Relaxed point defects in KGe3P3 (Pmc21)

Each is one defect in a periodic cell, named by the atoms that it adds and removes. Nearby atoms may have rearranged, and its site needn't be the most stable one. Unless it was free, the lattice is the bulk crystal's, which may come from another functional.

One interstitial Ge atom (Ge25K8P24, charge -4), loosely relaxed in r2SCAN:
57
Lattice="7.3033 9.19 0 7.3033 -9.19 0 7.3033 0 -10.7284" pbc="T T T"
K 14.634 0.928 -10.699
K 18.23 0.928 -10.701
Ge 16.43 5.903 -9.786
Ge 12.903 -3.4 -9.656
Ge 16.433 -3.007 -9.716
Ge 12.655 5.786 -9.651
P 10.941 -2.796 -8.43
P 14.619 6.394 -8.429
P 14.71 -2.258 -8.25
P 18.148 -2.247 -8.248
Ge 16.429 -0.55 -7.939
Ge 7.281 2.374 -7.712
Ge 10.976 2.374 -7.713
Ge 10.892 -7.015 -7.552
Ge 14.671 2.177 -7.551
Ge 14.612 -4.322 -6.968
Ge 10.951 4.87 -6.971
Ge 10.919 -4.528 -6.842
Ge 14.642 4.663 -6.842
P 9.128 1.6 -6.379
P 12.82 -7.588 -6.248
P 12.741 1.602 -6.25
P 16.434 1.503 -6.042
P 12.783 -3.932 -5.473
K 7.31 -1.07 -5.506
K 10.952 -1.072 -5.503
P 9.13 5.257 -5.463
P 12.778 5.259 -5.473
P 9.129 -3.851 -5.414
K 14.562 -0.998 -5.16
K 11.001 8.191 -5.16
Ge 9.131 3.099 -4.613
Ge 12.8 -6.063 -4.501
Ge 12.761 3.127 -4.501
Ge 9.127 -6.008 -4.426
P 7.352 2.619 -3.173
P 10.907 2.621 -3.17
P 10.983 -6.528 -3.07
P 14.575 2.66 -3.067
Ge 7.239 -2.275 -2.214
Ge 11.019 -2.273 -2.212
Ge 3.672 -2.271 -2.135
Ge 7.281 6.917 -2.13
Ge 7.279 -4.736 -1.552
Ge 10.978 -4.735 -1.553
Ge 7.313 4.42 -1.622
Ge 10.943 4.422 -1.621
P 9.129 -1.618 -0.889
P 5.47 -1.758 -0.664
P 12.786 -1.76 -0.659
P 9.13 7.511 -0.728
P 5.413 -5.428 -0.26
P 5.54 3.76 -0.262
P 9.128 -5.305 -0.175
P 9.128 3.841 -0.193
K 7.283 -8.183 -0.14
K 3.671 1.009 -0.147

One interstitial Ge atom (Ge25K8P24, charge +1, atomic moments summing to 0.5 μB), loosely relaxed in r2SCAN:
57
Lattice="7.3033 9.19 0 7.3033 -9.19 0 7.3033 0 -10.7284" pbc="T T T"
K 14.594 0.98 -10.7
K 18.269 0.978 -10.696
Ge 16.43 5.991 -9.854
Ge 12.795 -3.205 -9.816
Ge 16.43 -3.068 -9.811
Ge 12.766 5.986 -9.818
Ge 9.13 2.116 -9.264
P 10.954 -2.725 -8.462
P 14.605 6.465 -8.462
P 14.601 -2.671 -8.413
P 10.957 6.516 -8.414
Ge 10.937 -6.934 -7.628
Ge 14.625 2.255 -7.63
Ge 7.369 2.424 -7.459
Ge 10.886 2.425 -7.457
Ge 10.958 -4.509 -6.931
Ge 14.603 4.679 -6.932
Ge 14.629 -4.391 -6.811
Ge 10.928 4.799 -6.809
P 12.763 -7.584 -6.225
P 12.797 1.609 -6.226
P 16.432 1.605 -6.196
P 9.127 1.646 -6.053
P 9.129 -3.904 -5.542
P 12.743 -3.901 -5.47
P 12.817 5.288 -5.472
K 7.306 -1.04 -5.44
K 10.951 -1.039 -5.439
P 9.125 5.338 -5.357
K 14.587 -0.99 -5.349
K 10.967 8.197 -5.348
Ge 9.13 -5.993 -4.517
Ge 12.792 -6.028 -4.493
Ge 12.768 3.163 -4.493
Ge 9.129 3.205 -4.348
P 7.317 -6.46 -3.133
P 10.941 -6.462 -3.132
P 7.272 2.664 -3.048
P 10.986 2.662 -3.046
Ge 10.947 -2.256 -2.252
Ge 3.676 -2.349 -2.239
Ge 7.312 -2.257 -2.247
Ge 7.277 6.839 -2.245
Ge 7.273 -4.691 -1.57
Ge 10.983 -4.69 -1.572
Ge 7.275 4.44 -1.504
Ge 10.98 4.44 -1.503
P 9.126 7.505 -0.87
P 5.504 -1.682 -0.821
P 12.755 -1.682 -0.825
P 9.131 -1.572 -0.835
K 7.161 -8.333 -0.58
K 3.792 0.857 -0.582
P 5.514 -5.327 -0.103
P 9.129 -5.17 -0.13
P 5.437 3.865 -0.104
P 9.128 3.861 -0.117

One interstitial Ge atom (Ge25K8P24, charge +3, atomic moments summing to 0.5 μB), relaxed in r2SCAN:
57
Lattice="7.3033 9.19 0 7.3033 -9.19 0 7.3033 0 -10.7284" pbc="T T T"
K 18.243 0.995 -10.727
Ge 12.643 -3.122 -9.933
Ge 16.57 -3.122 -9.935
Ge 12.792 6.022 -9.835
Ge 16.42 6.021 -9.835
Ge 14.607 -5.553 -9.302
P 14.607 -3.254 -8.561
P 14.607 6.481 -8.452
P 10.937 -2.666 -8.441
P 10.972 6.524 -8.441
Ge 10.965 -6.88 -7.661
Ge 14.608 2.25 -7.653
Ge 10.945 2.309 -7.661
Ge 7.305 2.453 -7.083
Ge 10.959 -4.467 -6.906
Ge 10.951 4.722 -6.907
Ge 14.607 4.672 -6.941
Ge 14.608 -4.358 -6.452
P 12.754 1.619 -6.254
P 16.461 1.618 -6.253
P 12.697 -7.594 -6.145
P 9.215 1.595 -6.143
P 9.12 -3.906 -5.523
K 7.306 -1.054 -5.482
P 12.791 5.283 -5.524
K 10.946 -1.024 -5.388
K 10.97 8.165 -5.389
P 12.658 -3.859 -5.305
K 14.606 -0.87 -5.257
P 9.253 5.331 -5.304
Ge 9.146 -6.02 -4.529
Ge 12.762 3.17 -4.53
Ge 12.743 -6.039 -4.401
Ge 9.168 3.15 -4.399
P 7.302 -6.465 -3.173
P 10.915 -6.543 -3.064
P 10.995 2.645 -3.063
P 7.304 2.691 -3.063
Ge 7.304 -2.187 -2.31
Ge 3.654 -2.259 -2.234
Ge 10.958 -2.257 -2.234
Ge 7.303 6.905 -2.234
Ge 7.3 -4.631 -1.7
Ge 11.055 -4.711 -1.613
Ge 10.854 4.478 -1.612
Ge 7.303 4.493 -1.533
P 5.501 -1.562 -0.875
P 9.108 -1.562 -0.877
P 12.77 -1.626 -0.826
P 9.143 7.559 -0.829
K 7.306 -8.269 -0.476
P 5.483 -5.247 -0.235
P 9.121 -5.245 -0.239
K 7.305 1.064 -0.081
P 5.479 3.904 -0.127
P 9.126 3.902 -0.126
K 3.662 0.996 -0.001

One interstitial Ge atom (Ge25K8P24, charge -1, atomic moments summing to 0.5 μB), loosely relaxed in r2SCAN:
57
Lattice="7.3033 9.19 0 7.3033 -9.19 0 7.3033 0 -10.7284" pbc="T T T"
P 16.491 4.065 -10.717
K 14.606 0.975 -10.49
Ge 12.806 -3.141 -9.816
Ge 16.464 -3.137 -9.843
Ge 12.801 6.117 -9.848
Ge 9.206 -3.024 -9.736
P 14.631 -2.744 -8.423
P 10.97 6.529 -8.445
P 14.614 6.572 -8.419
P 11.06 -2.648 -8.336
Ge 10.812 -6.902 -7.785
Ge 7.36 2.223 -7.759
Ge 11.032 2.212 -7.678
Ge 14.58 2.273 -7.554
Ge 10.99 4.675 -6.993
Ge 14.628 -4.581 -6.934
Ge 10.99 -4.527 -6.9
Ge 14.612 4.74 -6.949
P 12.709 -7.711 -6.575
P 9.172 1.571 -6.302
P 16.422 1.643 -6.184
P 12.78 1.639 -6.131
P 9.161 5.224 -5.576
P 12.781 5.326 -5.56
P 9.14 -3.864 -5.548
P 12.844 -4.173 -5.404
K 14.612 -1.089 -5.415
K 10.975 -1.027 -5.398
K 7.264 -0.94 -5.354
K 10.976 8.187 -5.352
Ge 5.337 2.736 -4.626
Ge 9.171 3.118 -4.561
Ge 9.063 -5.942 -4.495
Ge 12.778 3.267 -4.469
P 10.824 -6.471 -3.107
P 7.271 -6.389 -3.104
P 10.989 2.81 -3.102
P 5.982 1.264 -2.939
Ge 7.87 2.481 -2.637
Ge 7.317 -2.156 -2.204
Ge 10.98 -2.163 -2.233
Ge 3.674 -2.143 -2.172
Ge 7.376 7.01 -2.161
Ge 7.317 -4.604 -1.563
Ge 11.014 -4.631 -1.61
Ge 10.942 4.594 -1.527
Ge 7.391 4.563 -1.439
P 5.51 -1.546 -0.752
P 9.155 -1.543 -0.797
P 12.802 -1.505 -0.817
P 1.88 -1.481 -0.741
K 10.895 1.152 -0.268
K 7.334 -8.061 -0.192
P 5.489 -5.228 -0.155
P 9.176 -5.218 -0.194
K 3.764 1.159 -0.224
P 5.507 4.009 -0.12

One interstitial Ge atom (Ge25K8P24, charge -3, atomic moments summing to 0.5 μB), loosely relaxed in r2SCAN:
57
Lattice="7.3033 9.19 0 7.3033 -9.19 0 7.3033 0 -10.7284" pbc="T T T"
Ge 16.433 -3.108 -9.82
Ge 16.431 5.977 -9.78
Ge 12.84 -3.223 -9.726
Ge 12.719 5.964 -9.724
P 10.939 -2.765 -8.403
P 14.622 6.424 -8.401
P 14.715 -2.47 -8.323
P 18.148 -2.463 -8.321
Ge 16.43 -0.606 -8.048
Ge 7.301 2.253 -7.634
Ge 10.956 2.255 -7.63
Ge 10.912 -7.078 -7.543
Ge 14.65 2.112 -7.547
Ge 10.931 -4.566 -6.868
Ge 14.618 -4.45 -6.936
Ge 14.629 4.622 -6.868
Ge 10.942 4.744 -6.937
P 9.128 1.545 -6.248
P 5.507 1.551 -6.19
P 12.753 1.551 -6.192
P 16.431 1.446 -6.06
P 12.786 -3.964 -5.484
P 9.128 -3.883 -5.458
K 7.311 -1.107 -5.481
K 10.951 -1.106 -5.481
P 9.128 5.216 -5.471
P 12.774 5.227 -5.484
K 14.582 -1.08 -5.257
K 10.978 8.113 -5.254
Ge 12.787 -6.079 -4.47
Ge 9.129 3.091 -4.515
Ge 12.773 3.111 -4.472
Ge 9.128 -6.039 -4.438
P 7.323 2.671 -3.08
P 10.935 2.671 -3.079
P 7.277 -6.518 -3.039
P 10.978 -6.517 -3.038
Ge 3.646 -2.218 -2.163
Ge 7.255 -2.234 -2.247
Ge 11.004 -2.234 -2.249
Ge 7.305 6.972 -2.161
Ge 7.279 -4.688 -1.586
Ge 10.978 -4.686 -1.586
Ge 7.302 4.496 -1.573
Ge 10.956 4.497 -1.573
P 9.131 -1.606 -0.896
P 1.825 -1.614 -0.731
P 5.472 -1.64 -0.74
P 12.783 -1.64 -0.737
P 5.461 -5.303 -0.188
P 9.129 -5.294 -0.234
P 5.494 3.886 -0.19
P 9.129 3.907 -0.163
K 7.29 -8.127 -0.105
K 3.666 1.064 -0.106
K 7.346 0.998 -0.011
K 10.916 0.999 -0.009

One interstitial P atom (Ge24K8P25, charge +1), loosely relaxed in r2SCAN:
57
Lattice="7.3033 9.19 0 7.3033 -9.19 0 7.3033 0 -10.7284" pbc="T T T"
K 18.304 1.01 -10.683
Ge 16.451 5.982 -9.853
Ge 12.8 -3.232 -9.822
Ge 16.454 -2.996 -9.782
Ge 12.8 6.037 -9.832
P 9.389 2.503 -9.324
P 14.63 6.485 -8.458
P 10.963 -2.789 -8.448
P 14.592 -2.729 -8.406
P 10.999 6.594 -8.408
Ge 14.621 2.283 -7.661
Ge 7.17 2.173 -7.613
Ge 10.918 -7.06 -7.542
Ge 10.795 2.585 -7.445
Ge 10.935 -4.595 -6.929
Ge 14.574 -4.574 -6.925
Ge 14.592 4.696 -6.932
Ge 10.918 4.911 -6.781
P 12.725 1.625 -6.358
P 9.061 1.598 -6.183
P 16.348 1.569 -6.161
P 5.375 1.507 -6.062
P 12.743 -3.97 -5.523
P 9.116 -3.937 -5.53
K 10.91 -1.077 -5.504
K 7.272 -1.06 -5.375
K 14.481 -1.047 -5.408
P 9.024 5.288 -5.426
P 12.815 5.29 -5.437
K 10.837 8.176 -5.295
Ge 12.747 -6.052 -4.461
Ge 9.087 -6.021 -4.486
Ge 12.738 3.131 -4.523
Ge 9.09 3.153 -4.442
P 10.906 -6.42 -3.081
P 10.942 2.643 -3.101
P 14.581 2.646 -3.107
P 7.27 2.683 -3.058
Ge 3.705 -2.34 -2.235
Ge 7.363 -2.34 -2.22
Ge 11.006 -2.16 -2.246
Ge 7.339 6.932 -2.243
Ge 11.058 -4.602 -1.614
Ge 7.326 4.5 -1.553
Ge 7.297 -4.782 -1.51
Ge 10.987 4.43 -1.546
P 5.544 -1.713 -0.825
P 12.818 -1.598 -0.814
P 9.151 -1.542 -0.83
P 9.18 7.533 -0.838
K 3.851 0.867 -0.54
K 7.287 -8.288 -0.142
P 5.501 -5.359 -0.093
P 9.286 -5.086 -0.091
P 5.493 3.927 -0.148
P 9.144 3.872 -0.149
K 7.325 1.023 -0.037

One interstitial P atom (Ge24K8P25, charge +3), loosely relaxed in r2SCAN:
57
Lattice="7.3033 9.19 0 7.3033 -9.19 0 7.3033 0 -10.7284" pbc="T T T"
Ge 16.431 5.97 -9.866
Ge 12.778 -3.22 -9.825
Ge 16.433 -3.056 -9.768
Ge 12.782 5.97 -9.826
P 9.13 2.375 -9.175
P 10.946 -2.68 -8.482
P 14.614 6.509 -8.482
P 14.578 -2.564 -8.445
P 18.288 -2.563 -8.444
Ge 10.917 -6.846 -7.73
Ge 14.646 2.342 -7.73
Ge 7.484 2.656 -7.347
Ge 10.775 2.655 -7.345
Ge 10.944 -4.457 -6.948
Ge 14.617 4.732 -6.949
Ge 14.636 -4.178 -6.769
Ge 10.924 5.012 -6.769
P 12.831 -7.552 -6.425
P 12.733 1.638 -6.423
P 16.433 1.604 -6.289
P 9.128 1.691 -6.01
P 9.129 -3.904 -5.52
P 12.727 -3.875 -5.458
P 12.834 5.317 -5.459
K 7.308 -1.041 -5.412
K 10.945 -1.042 -5.409
K 14.564 -0.856 -5.252
P 9.128 5.452 -5.293
K 10.996 8.336 -5.251
Ge 9.129 -6.038 -4.56
Ge 12.817 -6.043 -4.561
Ge 12.742 3.15 -4.561
Ge 9.127 3.285 -4.306
P 10.965 -6.6 -3.201
P 14.595 2.59 -3.202
P 7.271 2.634 -3.076
P 10.985 2.636 -3.077
Ge 3.677 -2.433 -2.266
Ge 7.317 -2.436 -2.26
Ge 10.937 -2.435 -2.258
Ge 7.276 6.758 -2.268
Ge 7.215 -4.869 -1.54
Ge 11.04 -4.868 -1.539
Ge 7.282 4.377 -1.478
Ge 10.971 4.377 -1.476
P 5.514 -1.755 -0.874
P 12.742 -1.754 -0.874
P 9.127 -1.693 -0.874
P 9.127 7.449 -0.909
K 7.202 -8.401 -0.414
K 3.747 0.785 -0.418
P 9.126 3.805 -0.085
P 5.477 -5.397 -0.035
P 9.127 -5.223 -0.024
K 7.321 0.892 -0.02
K 10.933 0.893 -0.022
P 5.476 3.792 -0.035

One interstitial P atom (Ge24K8P25, charge -1), loosely relaxed in r2SCAN:
57
Lattice="7.3033 9.19 0 7.3033 -9.19 0 7.3033 0 -10.7284" pbc="T T T"
K 18.223 0.981 -10.662
K 14.665 0.97 -10.648
Ge 12.798 -3.154 -9.86
Ge 16.518 -3.223 -9.914
Ge 12.818 5.971 -9.824
Ge 16.476 6.015 -9.8
P 14.71 -2.768 -8.519
P 10.994 6.448 -8.471
P 10.999 -2.703 -8.431
P 14.632 6.485 -8.443
P 15.095 -0.866 -7.942
Ge 10.959 -6.927 -7.557
Ge 7.312 2.214 -7.592
Ge 10.963 2.226 -7.572
Ge 14.605 2.268 -7.575
Ge 10.995 -4.488 -6.893
Ge 14.632 -4.531 -6.912
Ge 10.957 4.672 -6.925
Ge 14.621 4.714 -6.877
P 9.135 1.544 -6.176
P 5.487 1.568 -6.174
P 12.782 1.63 -6.147
P 16.434 1.668 -6.136
K 10.738 8.138 -5.661
P 12.836 -3.919 -5.493
P 9.173 -3.837 -5.49
K 11.051 -1.046 -5.53
P 9.132 5.247 -5.499
P 12.755 5.325 -5.501
K 7.262 -1.048 -5.417
K 14.546 -0.756 -4.92
Ge 12.819 -6.042 -4.484
Ge 9.159 -5.944 -4.473
Ge 9.146 3.134 -4.485
Ge 12.776 3.218 -4.48
P 10.987 -6.49 -3.107
P 7.318 -6.44 -3.11
P 7.334 2.688 -3.069
P 10.975 2.714 -3.072
Ge 3.666 -2.204 -2.258
Ge 11.034 -2.242 -2.276
Ge 7.342 -2.235 -2.246
Ge 7.355 6.915 -2.135
Ge 7.331 -4.668 -1.571
Ge 11.03 -4.688 -1.611
Ge 10.977 4.531 -1.57
Ge 7.358 4.477 -1.531
P 9.197 -1.623 -0.868
P 1.875 -1.597 -0.76
P 5.507 -1.581 -0.835
P 12.812 -1.624 -0.775
P 5.498 -5.261 -0.164
P 9.201 -5.307 -0.237
P 5.524 3.888 -0.16
K 7.319 -8.126 -0.081
P 9.185 3.917 -0.123
K 3.716 1.046 -0.038

One interstitial P atom (Ge24K8P25, charge -3), loosely relaxed in r2SCAN:
57
Lattice="7.3033 9.19 0 7.3033 -9.19 0 7.3033 0 -10.7284" pbc="T T T"
K 14.642 0.834 -10.514
K 18.221 0.833 -10.511
Ge 16.432 -3.066 -9.823
Ge 16.429 5.904 -9.811
Ge 12.9 -3.436 -9.692
Ge 12.661 5.753 -9.69
P 10.95 -2.802 -8.467
P 14.609 6.386 -8.463
P 14.76 -2.328 -8.308
P 18.1 -2.32 -8.308
P 16.43 -0.887 -7.763
Ge 7.273 2.372 -7.716
Ge 10.984 2.374 -7.717
Ge 10.885 -6.966 -7.518
Ge 14.677 2.222 -7.528
Ge 14.623 -4.334 -6.974
Ge 10.94 4.86 -6.977
Ge 10.928 -4.504 -6.865
Ge 14.634 4.682 -6.863
P 9.129 1.62 -6.376
P 12.815 -7.556 -6.232
P 12.75 1.635 -6.237
P 16.429 1.588 -6.006
P 12.789 -3.905 -5.501
K 7.302 -1.043 -5.506
K 10.961 -1.043 -5.506
P 9.13 5.265 -5.46
P 12.772 5.284 -5.502
P 9.129 -3.839 -5.446
K 14.569 -0.974 -5.17
K 10.991 8.217 -5.172
Ge 9.131 3.113 -4.604
Ge 12.816 -6.024 -4.495
Ge 12.744 3.165 -4.498
Ge 9.13 -5.944 -4.428
P 7.35 2.623 -3.168
P 10.908 2.627 -3.165
P 7.285 -6.479 -3.094
P 10.973 -6.478 -3.092
Ge 3.67 -2.277 -2.151
Ge 7.222 -2.262 -2.227
Ge 11.034 -2.26 -2.227
Ge 7.284 6.911 -2.141
Ge 7.328 4.419 -1.625
Ge 10.927 4.424 -1.623
Ge 7.259 -4.71 -1.549
Ge 11 -4.709 -1.549
P 9.128 -1.614 -0.921
P 5.461 -1.764 -0.668
P 12.792 -1.763 -0.665
P 9.132 7.514 -0.747
P 5.401 -5.443 -0.27
P 5.553 3.746 -0.269
K 7.278 -8.189 -0.157
K 3.676 1.004 -0.162
P 9.127 3.827 -0.19
P 9.129 -5.255 -0.147

One interstitial P atom (Ge24K8P25, charge +2, atomic moments summing to 0.5 μB), loosely relaxed in r2SCAN:
57
Lattice="7.3033 9.19 0 7.3033 -9.19 0 7.3033 0 -10.7284" pbc="T T T"
Ge 16.439 5.97 -9.862
Ge 12.79 -3.23 -9.822
Ge 16.442 -3.027 -9.789
Ge 12.79 6.003 -9.831
P 9.288 2.418 -9.258
P 10.953 -2.74 -8.465
P 14.622 6.49 -8.469
P 14.588 -2.65 -8.424
P 10.987 6.599 -8.428
Ge 10.908 -6.948 -7.651
Ge 14.631 2.314 -7.698
Ge 7.345 2.445 -7.504
Ge 10.8 2.618 -7.397
Ge 10.94 -4.527 -6.935
Ge 14.601 4.712 -6.932
Ge 14.612 -4.367 -6.83
Ge 10.932 4.958 -6.766
P 12.738 1.642 -6.377
P 12.739 -7.608 -6.249
P 16.389 1.599 -6.226
P 9.095 1.657 -6.105
P 9.122 -3.918 -5.522
P 12.732 -3.918 -5.482
K 10.932 -1.052 -5.465
K 7.286 -1.042 -5.38
P 12.83 5.304 -5.432
K 14.522 -0.951 -5.331
P 9.086 5.374 -5.347
K 10.919 8.26 -5.277
Ge 9.104 -6.024 -4.516
Ge 12.781 -6.049 -4.515
Ge 12.744 3.139 -4.527
Ge 9.108 3.219 -4.373
P 10.935 -6.499 -3.138
P 10.961 2.634 -3.084
P 14.591 2.617 -3.138
P 7.267 2.652 -3.069
Ge 3.692 -2.396 -2.253
Ge 10.976 -2.285 -2.269
Ge 7.301 6.837 -2.257
Ge 7.336 -2.389 -2.241
Ge 11.045 -4.72 -1.58
Ge 7.258 -4.822 -1.519
Ge 7.297 4.431 -1.515
Ge 10.982 4.397 -1.506
P 9.142 -1.618 -0.865
P 9.151 7.481 -0.881
P 5.525 -1.738 -0.849
P 12.777 -1.675 -0.847
K 3.788 0.821 -0.516
K 7.24 -8.361 -0.233
P 5.494 -5.385 -0.056
P 9.21 -5.157 -0.064
P 9.131 3.833 -0.119
P 5.475 3.858 -0.092
K 7.313 0.948 -0.017
K 10.959 0.954 -0.017

One interstitial P atom (Ge24K8P25, charge -2, atomic moments summing to 0.5 μB), loosely relaxed in r2SCAN:
57
Lattice="7.3033 9.19 0 7.3033 -9.19 0 7.3033 0 -10.7284" pbc="T T T"
K 14.661 0.89 -10.577
K 18.202 0.89 -10.578
Ge 16.432 -3.159 -9.88
Ge 16.432 5.946 -9.802
Ge 12.841 -3.286 -9.744
Ge 12.72 5.903 -9.743
P 10.943 -2.769 -8.437
P 14.755 -2.489 -8.353
P 18.107 -2.487 -8.353
P 14.618 6.421 -8.436
P 16.431 -1.001 -7.858
Ge 7.297 2.319 -7.668
Ge 10.96 2.32 -7.672
Ge 10.909 -6.978 -7.529
Ge 14.653 2.211 -7.529
Ge 10.94 -4.519 -6.872
Ge 14.634 -4.406 -6.921
Ge 14.619 4.669 -6.873
Ge 10.927 4.784 -6.922
P 9.13 1.594 -6.29
P 5.512 1.611 -6.212
P 12.744 1.612 -6.215
P 16.432 1.581 -6.034
P 9.128 -3.867 -5.463
P 12.79 -3.92 -5.492
K 7.304 -1.054 -5.482
K 10.96 -1.055 -5.481
P 12.77 5.269 -5.491
P 9.128 5.247 -5.434
K 14.592 -0.992 -5.223
K 10.969 8.197 -5.223
Ge 12.809 -6.039 -4.483
Ge 9.128 3.102 -4.529
Ge 12.751 3.15 -4.484
Ge 9.129 -5.967 -4.431
P 7.282 -6.483 -3.087
P 10.975 -6.484 -3.086
P 7.327 2.646 -3.107
P 10.93 2.645 -3.107
Ge 7.239 -2.251 -2.256
Ge 11.015 -2.252 -2.256
Ge 3.648 -2.26 -2.171
Ge 7.307 6.932 -2.17
Ge 7.265 -4.693 -1.575
Ge 10.991 -4.694 -1.576
Ge 7.32 4.459 -1.586
Ge 10.939 4.457 -1.586
P 9.128 -1.636 -0.918
P 5.465 -1.68 -0.735
P 12.791 -1.682 -0.736
P 1.827 -1.646 -0.748
P 5.439 -5.357 -0.209
P 9.128 -5.298 -0.213
P 5.515 3.834 -0.212
P 9.129 3.866 -0.16
K 7.285 -8.161 -0.121
K 3.671 1.034 -0.125

K in place of one Ge atom (Ge23K9P24, charge +1), loosely relaxed in r2SCAN:
56
Lattice="7.3033 9.19 0 7.3033 -9.19 0 7.3033 0 -10.7284" pbc="T T T"
K 11.017 1.014 -10.614
Ge 12.816 -3.296 -9.779
Ge 16.483 -3.199 -9.814
Ge 16.438 5.982 -9.781
Ge 12.777 6.063 -9.795
K 14.173 -7.31 -8.745
P 14.667 -3.028 -8.367
P 11 -2.816 -8.41
P 18.258 -2.511 -8.449
P 14.621 6.525 -8.419
Ge 14.426 2.308 -7.601
Ge 10.82 2.654 -7.643
Ge 10.848 -7.152 -7.526
Ge 11 -4.677 -6.971
Ge 14.606 4.733 -6.898
Ge 10.997 4.999 -6.812
Ge 14.892 -4.635 -6.649
P 8.784 2.311 -6.383
P 16.216 1.567 -6.193
P 12.541 1.726 -6.201
P 5.303 1.35 -6.123
P 9.217 -3.941 -5.563
P 12.854 -4.163 -5.522
K 14.414 -1.057 -5.55
K 10.9 -1.068 -5.431
K 7.338 -0.906 -5.36
P 12.85 5.445 -5.446
P 9.224 5.556 -5.289
K 10.754 8.357 -5
Ge 9.135 -6.022 -4.533
Ge 5.439 2.926 -4.489
Ge 12.716 3.306 -4.526
Ge 9.136 3.382 -4.352
P 7.264 -6.309 -3.215
P 10.905 -6.53 -3.055
P 7.313 2.706 -3.055
P 10.964 2.736 -3.08
Ge 7.298 -2.167 -2.179
Ge 10.944 -2.235 -2.207
Ge 7.333 6.909 -2.223
Ge 3.728 -2.27 -2.098
Ge 10.955 -4.697 -1.568
Ge 7.306 -4.615 -1.597
Ge 7.262 4.492 -1.516
Ge 10.931 4.479 -1.497
K 7.427 -8.331 -1.047
P 1.863 -1.655 -0.75
P 9.129 -1.607 -0.761
P 12.794 -1.607 -0.808
P 5.53 -1.635 -0.657
P 5.506 -5.332 -0.198
P 9.118 -5.28 -0.18
P 5.445 3.944 -0.095
P 9.095 3.893 -0.105
K 10.894 0.999 -0.046
K 7.322 1.054 -0.034

K in place of one Ge atom (Ge23K9P24, charge +3), loosely relaxed in r2SCAN:
56
Lattice="7.3033 9.19 0 7.3033 -9.19 0 7.3033 0 -10.7284" pbc="T T T"
K 10.975 0.912 -10.649
K 18.232 0.913 -10.649
Ge 12.751 -3.2 -9.86
Ge 16.461 -3.2 -9.861
Ge 12.782 5.987 -9.822
Ge 16.436 5.988 -9.825
K 14.613 -6.932 -8.537
P 14.607 -2.713 -8.495
P 10.966 -2.647 -8.462
P 18.248 -2.648 -8.465
P 14.61 6.54 -8.47
Ge 14.607 2.362 -7.701
Ge 11.015 -6.788 -7.564
Ge 10.895 2.406 -7.57
Ge 10.952 -4.373 -6.875
Ge 10.958 4.818 -6.877
Ge 14.604 4.764 -6.926
Ge 14.606 -4.135 -6.681
P 12.809 1.644 -6.234
P 16.397 1.638 -6.235
P 12.587 -7.593 -6.024
P 9.332 1.597 -6.022
P 9.112 -3.841 -5.495
P 12.794 5.35 -5.493
P 12.736 -3.852 -5.352
P 9.175 5.339 -5.355
K 10.99 -1.022 -5.306
K 7.307 -0.923 -5.331
K 14.6 -0.901 -5.257
K 10.921 8.171 -5.309
Ge 9.167 -5.963 -4.53
Ge 12.739 3.23 -4.526
Ge 12.791 -6.013 -4.39
Ge 9.119 3.179 -4.391
P 7.302 -6.397 -3.213
P 10.922 -6.535 -3.072
P 10.985 2.654 -3.07
P 7.304 2.65 -3.029
Ge 7.302 -2.268 -2.258
Ge 3.659 -2.385 -2.217
Ge 10.951 -2.386 -2.216
Ge 7.306 6.76 -2.202
Ge 7.303 -4.69 -1.58
Ge 10.955 -4.786 -1.489
Ge 10.96 4.405 -1.49
Ge 7.302 4.386 -1.436
K 7.305 -8.363 -0.923
P 9.145 7.5 -0.85
P 12.769 -1.692 -0.85
P 5.478 -1.646 -0.845
P 9.128 -1.648 -0.848
P 5.52 -5.338 -0.131
P 9.089 -5.338 -0.134
K 7.304 0.935 -0.037
P 5.455 3.835 -0.042
P 9.152 3.837 -0.046

K in place of one Ge atom (Ge23K9P24, charge -1), relaxed in r2SCAN:
56
Lattice="7.3033 9.19 0 7.3033 -9.19 0 7.3033 0 -10.7284" pbc="T T T"
Ge 12.793 -3.069 -9.791
Ge 16.374 -3.067 -9.787
Ge 12.751 6.058 -9.805
Ge 16.419 6.058 -9.807
P 10.942 -2.736 -8.409
P 14.582 -2.59 -8.386
K 7.265 1.606 -8.422
P 10.924 6.454 -8.409
P 14.586 6.511 -8.424
Ge 14.587 2.26 -7.581
Ge 10.943 -7.076 -7.497
Ge 10.923 2.11 -7.499
Ge 14.581 -4.655 -7.069
Ge 10.97 -4.579 -6.929
Ge 10.894 4.608 -6.934
Ge 14.584 4.693 -6.915
P 16.352 1.602 -6.15
P 12.82 1.602 -6.15
P 5.31 1.411 -6.012
P 9.244 1.408 -6.026
P 9.139 -3.901 -5.555
P 12.723 5.285 -5.558
P 12.788 -3.998 -5.533
K 14.588 -1.15 -5.463
P 9.076 5.185 -5.537
K 11.049 -1.118 -5.379
K 10.819 8.065 -5.385
K 7.281 -1.019 -5.304
Ge 12.752 -6.105 -4.496
Ge 9.141 -5.967 -4.495
Ge 9.113 3.077 -4.501
Ge 12.721 3.221 -4.494
P 7.28 -6.235 -3.153
P 7.282 2.719 -3.068
P 10.915 -6.404 -3.037
P 10.947 2.776 -3.037
Ge 3.645 -2.142 -2.182
Ge 7.279 -2.074 -2.154
Ge 10.916 -2.139 -2.177
Ge 7.283 7.014 -2.19
Ge 7.282 -4.521 -1.554
Ge 7.281 4.555 -1.594
Ge 10.908 -4.592 -1.54
Ge 10.956 4.594 -1.544
K 7.284 -8.201 -0.944
P 1.817 -1.54 -0.754
P 12.75 -1.54 -0.752
P 5.441 -1.482 -0.741
P 9.116 -1.481 -0.739
P 5.457 3.992 -0.163
P 9.105 3.99 -0.164
P 5.49 -5.174 -0.131
P 9.072 -5.171 -0.127
K 7.277 1.129 -0.003
K 10.903 1.149 -0.01
K 3.661 1.154 -0.019
